Relaxed point defects in Hg6PbAl8Te20 (P1)

Each is one defect in a periodic cell, named by the atoms that it adds and removes. Nearby atoms may have rearranged, and its site needn't be the most stable one. Unless it was free, the lattice is the bulk crystal's, which may come from another functional.

One interstitial Ag atom (AgAl16Hg12Pb2Te40, net moment 0.9 μB), relaxed in r2SCAN+rVV10 with the lattice free:
71
Lattice="0.0075 -0.0022 12.0273 -13.8864 -0.0014 -0.0073 -13.8803 -13.9139 12.0241" pbc="T T T"
Te -2.211 -0.727 1.681
Al -15.232 -2.849 2.98
Al -6.958 -0.063 3.024
Te -12.964 -2.197 4.145
Te -17.328 -3.647 4.363
Te -9.071 -0.923 4.361
Te -7.371 -4.67 4.497
Hg -4.159 -1.341 5.991
Pb -13.892 -0.107 5.996
Hg -6.957 -6.936 6.062
Al -16.689 -5.527 6.088
Al -8.278 -2.796 6.053
Hg -12.578 -4.165 6.159
Te -9.12 -7.754 7.721
Te -18.607 -6.258 7.734
Te -10.269 -3.424 7.687
Te -6.385 -1.956 7.671
Te -14.769 -4.87 7.771
Te -2.052 -1.098 7.801
Al -22.119 -9.903 8.961
Al -13.903 -7.028 9.028
Al -5.583 -4.09 8.976
Al -11.043 -1.329 9.094
Te -19.885 -9.175 10.161
Te -7.799 -4.855 10.182
Te -11.759 -6.11 10.284
Te -13.207 -2.176 10.341
Te -24.241 -10.634 10.36
Te -16.013 -7.905 10.356
Te -3.499 -3.34 10.428
Te -8.921 -0.487 10.397
Te -14.442 -11.689 10.451
Hg -10.922 -8.262 11.87
Hg -16.774 -5.692 11.901
Al -12.414 -4.131 11.911
Al -15.274 -9.813 12.033
Pb -20.828 -7.054 11.967
Hg -8.295 -2.734 12.018
Hg -13.877 -13.889 12.071
Al -23.581 -12.534 12.076
Hg -19.481 -11.254 12.083
Al -4.214 -1.437 12.135
Te -14.473 -4.836 13.43
Te -13.2 -9.11 13.499
Te -10.574 -3.35 13.565
Te -25.508 -13.278 13.721
Te -17.233 -10.43 13.687
Te -21.692 -11.821 13.774
Te -8.968 -8.026 13.819
Te -6.122 -2.227 13.774
Te -18.76 -6.114 13.86
Al -12.456 -11.136 15.022
Hg -9.527 -5.53 14.95
Al -18.061 -8.345 15.07
Ag -13.823 -6.947 15.101
Te -14.709 -11.851 16.174
Te -18.698 -13.088 16.33
Te -20.198 -9.164 16.376
Te -10.4 -10.325 16.458
Te -16.046 -7.596 16.604
Te -11.679 -6.382 16.693
Hg -23.556 -12.62 18.025
Al -19.404 -11.124 17.961
Hg -15.219 -9.923 18.165
Al -11.114 -8.44 18.162
Te -21.287 -11.976 19.598
Te -17.546 -10.371 19.622
Te -13.034 -9.188 19.797
Te -25.684 -13.051 19.856
Hg -16.732 -12.626 21.13
Te -18.973 -13.515 22.561
